Relaxed structures: Fm-3m NaF(100) on F-43m TmNiSb(100)

4 cells of NaF(100) on 2 of TmNiSb(100), with [01-1] along [001]; the film is strained by −3.0% and −3.0% in the plane and +1.2% along its normal. The learned potential PET-MAD placed the film on the substrate, for up to three pairs of terminations. DFT then relaxed up to 6 Å on each side of the interface, with the rest of the substrate held and the rest of the film rigid, and the same atoms of each slab alone.

The interface (32 F, 32 Na, 16 Ni, 16 Sb and 16 Tm atoms), relaxed in r2SCAN+rVV10:
112
Lattice="4.4076 4.4076 0 -4.4076 4.4076 0 0 0 56" pbc="T T F"
Ni 0.001 6.614 6.585
Tm -2.122 2.207 7.805
Tm 2.119 2.208 7.805
Sb -0.003 4.422 7.778
Sb -0.002 8.805 7.776
Ni -2.203 4.411 9.393
Ni 2.203 4.41 9.394
Sb -2.198 2.204 10.962
Sb 2.193 2.205 10.963
Tm -0.001 4.415 10.966
Tm -0.001 8.809 10.966
Ni 0 2.204 12.557
Ni 0 6.611 12.557
Sb 0 0 14.115
Tm -2.204 2.204 14.115
Tm 2.204 2.204 14.115
Sb 0 4.408 14.115
Ni -2.204 4.408 15.674
Ni 2.204 4.408 15.674
Tm 0 0 17.232
Sb -2.204 2.204 17.232
Sb 2.204 2.204 17.232
Tm 0 4.408 17.232
Ni 0 2.204 18.79
Ni 0 6.611 18.79
Sb 0 0 20.349
Tm -2.204 2.204 20.349
Tm 2.204 2.204 20.349
Sb 0 4.408 20.349
Ni -2.204 4.408 21.907
Ni 2.204 4.408 21.907
Tm 0 0 23.465
Sb -2.204 2.204 23.465
Sb 2.204 2.204 23.465
Tm 0 4.408 23.465
Ni 0 2.204 25.024
Ni 0 6.611 25.024
Tm 2.194 2.198 26.568
Sb -0.005 4.406 26.586
Tm 2.206 6.606 26.568
Sb -0.005 8.807 26.59
Ni -2.214 4.399 28.107
Ni 2.197 4.399 28.107
Tm -0.014 4.497 29.724
Sb -2.182 6.599 29.674
Sb 2.157 6.599 29.676
Tm -0.014 8.705 29.737
Ni -0.011 2.201 30.602
F -0.035 4.406 32.093
F -0.035 8.707 32.123
Na -2.231 4.308 32.589
Na 2.157 4.307 32.589
Na -0.045 6.543 32.75
Na -0.046 2.073 33.192
F -2.227 6.513 33.3
F 2.137 6.513 33.298
F -0.056 2.091 35.46
F -2.263 4.298 35.509
F 2.146 4.298 35.509
Na -2.241 6.501 35.485
F -0.056 6.501 35.499
Na 2.127 6.501 35.483
Na -0.059 4.316 35.57
Na -0.059 8.685 35.576
Na -0.062 2.09 37.826
Na -2.266 4.293 37.828
F -0.062 4.291 37.84
Na 2.142 4.293 37.828
F -2.267 6.497 37.83
Na -0.062 6.497 37.832
F 2.144 6.497 37.83
F -0.062 8.703 37.841
F -0.064 2.088 40.148
F -2.268 4.292 40.148
Na -0.064 4.292 40.148
F 2.14 4.292 40.148
Na -2.268 6.495 40.148
F -0.064 6.495 40.148
Na 2.14 6.495 40.148
Na -0.064 8.699 40.148
Na -0.064 2.088 42.449
Na -2.268 4.292 42.449
F -0.064 4.292 42.449
Na 2.14 4.292 42.449
F -2.268 6.495 42.449
Na -0.064 6.495 42.449
F 2.14 6.495 42.449
F -0.064 8.699 42.449
F -0.064 2.088 44.75
F -2.268 4.292 44.75
Na -0.064 4.292 44.75
F 2.14 4.292 44.75
Na -2.268 6.495 44.75
F -0.064 6.495 44.75
Na 2.14 6.495 44.75
Na -0.064 8.699 44.75
Na -0.058 2.091 47.067
Na -2.262 4.295 47.067
F -0.057 4.296 47.059
Na 2.146 4.295 47.067
F -2.261 6.5 47.059
Na -0.058 6.499 47.067
F 2.147 6.499 47.059
F -0.057 8.703 47.059
F -0.063 2.087 49.405
F -2.267 4.291 49.405
Na -0.064 4.29 49.362
F 2.141 4.291 49.405
Na -2.267 6.494 49.362
F -0.063 6.494 49.405
Na 2.14 6.494 49.362
Na -0.064 8.698 49.362

The strained slab of Fm-3m NaF(100) alone (32 F and 32 Na atoms), relaxed in r2SCAN+rVV10:
64
Lattice="4.4076 4.4076 0 -4.4076 4.4076 0 0 0 30.24" pbc="T T F"
Na -0.102 2.062 7.038
Na -2.307 4.265 7.041
F -0.103 4.265 7.025
Na 2.1 4.265 7.041
F -2.306 6.469 7.023
Na -0.103 6.47 7.039
F 2.101 6.469 7.023
F -0.103 8.673 7.025
F -0.101 2.063 9.349
Na -0.102 4.267 9.347
Na -2.305 6.471 9.344
F -0.102 6.47 9.35
Na 2.103 6.47 9.344
Na -0.101 8.675 9.35
F -2.305 4.266 9.35
F 2.102 4.266 9.351
Na -0.101 2.063 11.664
Na -2.305 4.267 11.663
F -0.101 4.267 11.664
Na 2.102 4.267 11.664
F -2.305 6.471 11.663
Na -0.102 6.47 11.663
F 2.103 6.471 11.663
F -0.101 8.675 11.664
F -0.099 2.065 13.977
F -2.303 4.269 13.977
Na -0.099 4.269 13.977
F 2.105 4.269 13.977
Na -2.303 6.472 13.977
F -0.099 6.472 13.977
Na 2.105 6.472 13.977
Na -0.099 8.676 13.977
Na -0.099 2.065 16.278
Na -2.303 4.269 16.278
F -0.099 4.269 16.278
Na 2.105 4.269 16.278
F -2.303 6.472 16.278
Na -0.099 6.472 16.278
F 2.105 6.472 16.278
F -0.099 8.676 16.278
F -0.099 2.065 18.578
F -2.303 4.269 18.578
Na -0.099 4.269 18.578
F 2.105 4.269 18.578
Na -2.303 6.472 18.578
F -0.099 6.472 18.578
Na 2.105 6.472 18.578
Na -0.099 8.676 18.578
Na -0.093 2.069 20.896
Na -2.297 4.272 20.896
F -0.092 4.273 20.887
Na 2.11 4.272 20.896
F -2.296 6.477 20.887
Na -0.093 6.476 20.896
F 2.112 6.477 20.887
F -0.092 8.68 20.887
F -0.098 2.064 23.233
F -2.302 4.268 23.233
Na -0.099 4.267 23.191
F 2.106 4.268 23.233
Na -2.303 6.471 23.191
F -0.098 6.472 23.233
Na 2.105 6.471 23.191
Na -0.099 8.675 23.191
